Relaxed surfaces of Ce4CuO9 (Fmmm)

Miller indices refer to the conventional cell with roughly a = 5.4 Å, b = 16.3 Å, c = 16.5 Å. A slab's termination, or an adsorbate's site, needn't be the most stable one. Unless it was free, the lattice is the bulk crystal's, which may come from another functional.

A (133) slab (32 Ce, 8 Cu and 72 O atoms), relaxed in r2SCAN with the first 38 atoms held:
112
Lattice="11.5077 0 0 5.7481 10.0913 0 0 0 26.6716" pbc="T T F"
O 7.747 0.049 6.529
O 11.447 0.031 6.515
O 5.741 3.543 6.642
O 7.675 6.918 6.581
O 15.351 6.857 6.576
O 11.509 6.994 6.609
Cu 9.6 0.178 6.676
O 3.82 0.272 6.659
O 13.436 3.598 6.669
O 9.616 3.731 6.703
Ce 5.757 7.974 7.301
Ce 5.779 1.372 7.413
Ce 3.835 4.693 7.365
Ce 7.662 4.759 7.381
Ce 11.542 4.754 7.389
Ce 13.39 8.039 7.392
Ce 9.622 8.11 7.359
Ce 1.901 1.318 7.459
Cu 9.606 2.358 8.036
O 7.667 9.159 8.129
O 3.831 2.468 8.208
O 7.698 2.497 8.174
O 11.514 2.493 8.188
O 5.763 5.803 8.153
O 9.6 5.913 8.179
O 13.421 5.859 8.183
O 15.352 9.066 8.159
O 11.504 9.237 8.188
O 5.772 1.39 9.712
O 9.603 1.403 9.737
O 7.677 4.732 9.687
O 11.514 4.741 9.689
O 3.845 4.757 9.703
O 5.771 8.035 9.657
O 9.584 8.099 9.681
O 13.412 8.117 9.734
O 1.92 1.411 9.756
Cu 7.67 8.216 9.789
Ce 7.673 2.5 10.52
Ce 3.866 2.551 10.507
Ce 11.507 2.55 10.536
Ce 9.589 5.842 10.464
Ce 5.739 5.861 10.519
Ce 13.457 5.899 10.49
Ce 11.478 9.227 10.547
Ce 15.383 9.258 10.487
Cu 1.938 0.173 11.227
O 7.68 0.284 11.296
O 11.53 0.319 11.329
O 3.848 0.352 11.338
O 9.591 3.636 11.287
O 5.765 3.658 11.297
O 13.441 3.661 11.291
O 7.681 6.97 11.251
O 11.5 6.964 11.264
O 15.354 7.025 11.298
O 9.596 5.861 12.833
O 13.422 5.895 12.842
O 3.854 2.577 12.884
O 7.68 2.556 12.874
O 11.512 2.553 12.881
O 5.764 5.93 12.875
Cu 11.507 6.04 12.945
O 7.692 9.34 12.907
O 11.511 9.334 12.921
O 15.346 9.28 12.873
Ce 13.446 3.663 13.636
Ce 7.715 7.078 13.625
Ce 11.495 0.314 13.683
Ce 3.855 0.372 13.709
Ce 7.705 0.353 13.652
Ce 5.772 3.713 13.653
Ce 9.58 3.663 13.666
Ce 15.318 7.047 13.682
O 3.842 4.809 14.434
O 11.526 4.804 14.417
Cu 11.522 8.088 14.382
O 5.777 8.188 14.438
O 1.93 1.472 14.482
O 5.768 1.482 14.484
O 9.6 1.457 14.469
O 7.674 4.825 14.46
O 9.608 8.205 14.491
O 13.421 8.27 14.514
O 3.845 0.299 15.991
O 7.681 0.41 16.018
O 11.531 0.354 15.989
O 5.749 3.717 15.998
O 9.613 3.747 15.965
O 13.439 3.72 15.983
O 7.685 7.068 15.983
O 11.525 7.147 16.042
O 15.345 7.237 16.013
Cu 3.84 3.855 16.137
Ce 11.547 4.898 16.713
Ce 1.902 1.46 16.784
Ce 5.784 1.457 16.792
Ce 9.609 1.523 16.807
Ce 7.669 4.845 16.758
Ce 9.569 8.198 16.813
Ce 5.798 8.265 16.78
Ce 13.435 8.332 16.869
O 3.829 2.482 17.469
O 11.517 2.616 17.502
O 7.706 2.667 17.53
O 9.62 5.944 17.512
Cu 3.84 6.033 17.5
O 5.691 6.169 17.647
O 7.684 9.312 17.563
O 11.518 9.388 17.591
O 15.349 9.448 17.596
O 13.501 6.177 17.656
